Relaxed structures: P21/c MoO2(100) on Fm-3m Cu(111)

3 cells of MoO2(100) on 15 of Cu(111), with [011] along [01-1]; the film is strained by +4.5% and −3.8% in the plane and −0.1% along its normal. The learned potential PET-MAD placed the film on the substrate, for up to three pairs of terminations. DFT then relaxed up to 6 Å on each side of the interface, with the rest of the substrate held and the rest of the film rigid, and the same atoms of each slab alone.

The interface (90 Cu, 36 Mo and 72 O atoms), relaxed in r2SCAN+rVV10:
198
Lattice="-3.7859 -6.5574 0 8.8338 -6.5574 0 0 0 38.4" pbc="T T F"
Cu 2.525 -10.205 6.601
Cu 5.048 -10.205 6.601
Cu -1.261 -8.019 6.601
Cu 1.262 -8.019 6.601
Cu 3.787 -8.019 6.601
Cu 6.31 -8.019 6.601
Cu -2.523 -5.834 6.601
Cu 0.001 -5.834 6.601
Cu 2.525 -5.834 6.601
Cu 5.048 -5.834 6.601
Cu 7.572 -5.834 6.601
Cu -1.261 -3.648 6.601
Cu 1.262 -3.648 6.601
Cu 3.787 -3.648 6.601
Cu 0.001 -1.462 6.601
Cu 5.048 -11.663 8.629
Cu 1.262 -9.477 8.629
Cu 3.786 -9.477 8.629
Cu 6.31 -9.477 8.629
Cu -2.524 -7.291 8.629
Cu 0 -7.291 8.629
Cu 2.524 -7.291 8.629
Cu 5.048 -7.291 8.629
Cu 7.572 -7.291 8.629
Cu -1.262 -5.106 8.629
Cu 1.262 -5.106 8.629
Cu 3.786 -5.106 8.629
Cu 6.31 -5.106 8.629
Cu 0 -2.92 8.629
Cu 2.524 -2.92 8.629
Cu 3.791 -10.927 10.662
Cu 0.005 -8.741 10.662
Cu 2.529 -8.741 10.662
Cu 5.053 -8.741 10.662
Cu -3.781 -6.555 10.662
Cu -1.257 -6.555 10.662
Cu 1.267 -6.555 10.662
Cu 3.791 -6.555 10.662
Cu 6.315 -6.555 10.662
Cu -2.519 -4.369 10.662
Cu 0.005 -4.369 10.662
Cu 2.529 -4.369 10.662
Cu 5.053 -4.369 10.662
Cu -1.257 -2.184 10.662
Cu 1.267 -2.184 10.662
Cu 2.518 -10.209 12.713
Cu 5.046 -10.2 12.699
Cu -1.275 -8.007 12.711
Cu 1.263 -8.013 12.694
Cu 3.792 -8.015 12.692
Cu 6.315 -8.012 12.704
Cu -2.525 -5.839 12.716
Cu 0.002 -5.837 12.696
Cu 2.53 -5.823 12.718
Cu 5.047 -5.813 12.717
Cu 7.573 -5.815 12.707
Cu -1.25 -3.643 12.696
Cu 1.27 -3.63 12.699
Cu 3.788 -3.645 12.728
Cu -0.002 -1.455 12.729
Cu 3.755 -9.461 14.721
Cu 6.315 -9.466 14.705
Cu -0.021 -7.284 14.727
Cu 2.511 -7.272 14.747
Cu 5.001 -7.258 14.741
Cu -1.291 -5.096 14.745
Cu 1.22 -5.062 14.714
Cu 5.038 -11.625 14.777
Cu 1.25 -9.447 14.779
Cu -2.569 -7.278 14.809
Cu 7.53 -7.234 14.758
Cu 3.766 -5.086 14.801
Cu 6.291 -5.08 14.787
Cu -0.007 -2.9 14.775
Cu 2.499 -2.874 14.772
Cu 5.065 -8.778 16.658
Cu 7.54 -8.685 16.742
Cu 1.192 -6.507 16.698
Cu 2.471 -4.358 16.73
Cu 5.034 -13.092 16.825
Cu 3.743 -10.887 16.82
Cu 6.315 -10.852 16.828
Cu 0.007 -8.693 16.799
Cu 2.579 -8.733 16.81
Cu -1.277 -6.591 16.78
Cu 6.205 -6.539 16.786
Cu -0.057 -4.385 16.784
Cu 3.668 -6.483 16.903
Cu 5.01 -4.348 16.86
Cu 1.199 -2.128 16.936
O 1.392 -3.396 18.546
O 4.709 -12.176 18.58
O 3.055 -7.755 18.552
O -1.328 -4.658 18.553
O 0.377 -9.053 18.674
O 5.875 -6.866 18.676
Mo 4.719 -8.415 19.349
Mo 1.161 -7.423 19.327
Mo -2.44 -6.239 19.325
Mo 6.644 -5.251 19.331
Mo -0.504 -3.06 19.32
Mo 3.054 -4.043 19.365
O 3.697 -10.068 19.885
O 6.475 -9.113 19.897
O -0.679 -6.908 19.913
O 2.012 -5.696 19.885
O 4.793 -4.739 19.925
O 0.337 -1.337 19.893
O 1.957 -8.213 20.941
O -2.405 -5.119 20.939
O 0.271 -3.859 20.932
O 4.757 -7.302 20.963
O 7.425 -6.03 20.958
O 3.06 -2.925 20.972
Mo 3.702 -8.937 21.515
Mo 0.096 -7.75 21.525
Mo -3.446 -6.756 21.514
Mo 5.567 -5.573 21.537
Mo 2.019 -4.569 21.52
Mo -1.588 -3.392 21.512
O 2.482 -10.433 22.298
O 5.353 -9.702 22.31
O -1.803 -7.51 22.317
O 0.802 -6.064 22.299
O 3.667 -5.329 22.318
O -0.884 -1.695 22.292
O 4.972 -12.391 23.326
O 0.413 -8.731 23.317
O 3.289 -8.019 23.326
O 5.882 -6.548 23.322
O -1.271 -4.364 23.31
O 1.601 -3.645 23.327
Mo 5.651 -10.69 24.098
Mo 2.049 -9.518 24.094
Mo 7.517 -7.332 24.094
Mo 3.968 -6.318 24.098
Mo 0.366 -5.147 24.094
Mo 2.285 -1.947 24.098
O 3.78 -10.259 24.669
O 6.449 -8.945 24.668
O -0.702 -6.759 24.668
O 2.097 -5.887 24.669
O 4.767 -4.574 24.668
O 0.415 -1.516 24.669
O 2.072 -8.418 25.731
O 4.738 -7.113 25.725
O 7.541 -6.232 25.731
O -2.413 -4.927 25.725
O 0.39 -4.046 25.731
O 3.055 -2.741 25.725
Mo 4.552 -11.043 26.3
Mo 1.008 -10.027 26.298
Mo 6.476 -7.841 26.298
Mo 2.869 -6.671 26.3
Mo -0.675 -5.655 26.298
Mo 1.187 -2.299 26.3
O 2.646 -10.807 27.111
O 5.24 -9.347 27.097
O -1.911 -7.161 27.097
O 0.964 -6.435 27.111
O 3.557 -4.975 27.097
O -0.719 -2.064 27.111
O 4.834 -12.063 28.089
O 0.542 -9.102 28.108
O 3.152 -7.691 28.089
O 6.01 -6.916 28.108
O -1.141 -4.73 28.108
O 1.469 -3.32 28.089
Mo 4.792 -8.402 28.884
Mo 1.269 -7.457 28.879
Mo -2.36 -6.216 28.884
Mo 6.737 -5.271 28.879
Mo 3.109 -4.031 28.884
Mo -0.414 -3.085 28.879
O 3.783 -10.078 29.455
O 6.557 -9.121 29.465
O -0.594 -6.935 29.465
O 2.1 -5.706 29.455
O 4.875 -4.75 29.465
O 0.418 -1.334 29.455
O 1.995 -8.281 30.548
O 7.464 -6.095 30.548
O 0.312 -3.909 30.548
O 4.766 -7.305 30.553
O -2.385 -5.119 30.553
O 3.083 -2.933 30.553
Mo 3.834 -9.062 31.057
Mo 0.14 -7.642 31.069
Mo -3.317 -6.876 31.057
Mo 5.608 -5.456 31.069
Mo 2.151 -4.69 31.057
Mo -1.543 -3.27 31.069
O 2.678 -10.532 31.803
O 5.455 -9.55 31.827
O -1.696 -7.364 31.827
O 0.996 -6.16 31.803
O 3.773 -5.179 31.827
O -0.687 -1.788 31.803

The strained slab of P21/c MoO2(100) alone (36 Mo and 72 O atoms), relaxed in r2SCAN+rVV10:
108
Lattice="-3.7859 -6.5574 0 8.8338 -6.5574 0 0 0 26.88" pbc="T T F"
O 4.735 -12.157 6.836
O 3.052 -7.785 6.836
O 1.369 -3.414 6.836
O 0.38 -9.032 6.863
O 5.849 -6.846 6.862
O -1.302 -4.661 6.862
Mo 4.634 -8.323 7.613
Mo 1.17 -7.537 7.603
Mo -2.517 -6.138 7.613
Mo 6.638 -5.351 7.603
Mo 2.951 -3.952 7.613
Mo -0.513 -3.165 7.603
O 3.697 -10.059 8.099
O 6.474 -9.104 8.102
O -0.677 -6.918 8.102
O 2.015 -5.687 8.099
O 4.792 -4.732 8.102
O 0.332 -1.315 8.099
O 1.924 -8.245 9.198
O 4.706 -7.295 9.207
O 7.393 -6.059 9.198
O -2.445 -5.109 9.207
O 0.241 -3.873 9.198
O 3.024 -2.923 9.207
Mo 3.684 -8.966 9.767
Mo 0.059 -7.734 9.769
Mo -3.467 -6.781 9.767
Mo 5.527 -5.549 9.769
Mo 2.002 -4.595 9.767
Mo -1.624 -3.363 9.769
O 2.478 -10.443 10.529
O 0.796 -6.071 10.529
O -0.887 -1.7 10.529
O 5.336 -9.684 10.554
O -1.815 -7.499 10.554
O 3.654 -5.313 10.554
O 0.382 -8.735 11.547
O 5.851 -6.55 11.547
O -1.3 -4.364 11.547
O 4.94 -12.395 11.562
O 3.257 -8.023 11.562
O 1.574 -3.652 11.562
Mo 5.624 -10.691 12.341
Mo 2.022 -9.52 12.337
Mo 7.49 -7.334 12.337
Mo 3.941 -6.32 12.341
Mo 0.339 -5.148 12.337
Mo 2.259 -1.948 12.341
O 3.753 -10.26 12.912
O 6.423 -8.946 12.911
O -0.728 -6.761 12.911
O 2.07 -5.888 12.912
O 4.74 -4.575 12.911
O 0.388 -1.517 12.912
O 2.046 -8.419 13.974
O 4.711 -7.114 13.968
O 7.514 -6.234 13.974
O -2.44 -4.928 13.968
O 0.363 -4.048 13.974
O 3.029 -2.743 13.968
Mo 4.526 -11.044 14.543
Mo 0.981 -10.028 14.54
Mo 6.449 -7.842 14.54
Mo 2.843 -6.672 14.543
Mo -0.702 -5.656 14.54
Mo 1.16 -2.301 14.543
O 5.213 -9.348 15.34
O -1.938 -7.162 15.34
O 3.531 -4.976 15.34
O 2.62 -10.808 15.354
O 0.937 -6.437 15.354
O -0.746 -2.065 15.354
O 4.808 -12.064 16.332
O 3.125 -7.692 16.332
O 1.442 -3.321 16.332
O 0.515 -9.103 16.351
O 5.984 -6.917 16.351
O -1.168 -4.731 16.351
Mo 4.765 -8.403 17.127
Mo 1.242 -7.458 17.122
Mo -2.386 -6.218 17.127
Mo 6.711 -5.272 17.122
Mo 3.082 -4.032 17.127
Mo -0.44 -3.086 17.122
O 3.757 -10.079 17.698
O 6.531 -9.122 17.708
O -0.621 -6.937 17.708
O 2.074 -5.707 17.698
O 4.848 -4.751 17.708
O 0.391 -1.336 17.698
O 1.969 -8.282 18.791
O 4.739 -7.306 18.796
O 7.437 -6.096 18.791
O -2.412 -5.12 18.796
O 0.286 -3.911 18.791
O 3.057 -2.934 18.796
Mo 3.808 -9.063 19.299
Mo 0.113 -7.643 19.311
Mo -3.344 -6.877 19.299
Mo 5.582 -5.457 19.311
Mo 2.125 -4.691 19.299
Mo -1.569 -3.271 19.311
O 2.652 -10.533 20.046
O 0.969 -6.161 20.046
O -0.713 -1.79 20.046
O 5.429 -9.551 20.07
O -1.722 -7.366 20.07
O 3.746 -5.18 20.07
